Relaxed crystal structures

YRh3H (Pm-3m), relaxed in r2SCAN:
{"group": "Pm-3m", "cell": {"a": 4.054}, "sites": [["Y", "1a", 0, 0, 0], ["Rh", "3c", 0, 0.5, 0.5], ["H", "1b", 0.5, 0.5, 0.5]]}

YH2 (Fm-3m), relaxed in r2SCAN:
{"group": "Fm-3m", "cell": {"a": 5.2}, "sites": [["Y", "4a", 0, 0, 0], ["H", "8c", 0.25, 0.25, 0.25]]}

Y2RhH2 (I4/mmm), relaxed in r2SCAN:
{"group": "I4/mmm", "cell": {"a": 3.464, "c": 12.529}, "sites": [["Rh", "2a", 0, 0, 0], ["Y", "4e", 0, 0, 0.3629], ["H", "4d", 0, 0.5, 0.25]]}

YRhH3 (Cmcm), relaxed in r2SCAN:
{"group": "Cmcm", "cell": {"a": 3.811, "b": 11.33, "c": 4.647}, "sites": [["Y", "4c", 0, 0.1292, 0.25], ["Rh", "4c", 0, 0.4175, 0.25], ["H", "4c", 0, 0.9203, 0.25], ["H", "8f", 0, 0.3138, 0.5037]]}

YRhH (P4/mmm), relaxed in r2SCAN:
{"group": "P4/mmm", "cell": {"a": 3.479, "c": 3.58}, "sites": [["Y", "1a", 0, 0, 0], ["Rh", "1d", 0.5, 0.5, 0.5], ["H", "1c", 0.5, 0.5, 0]]}
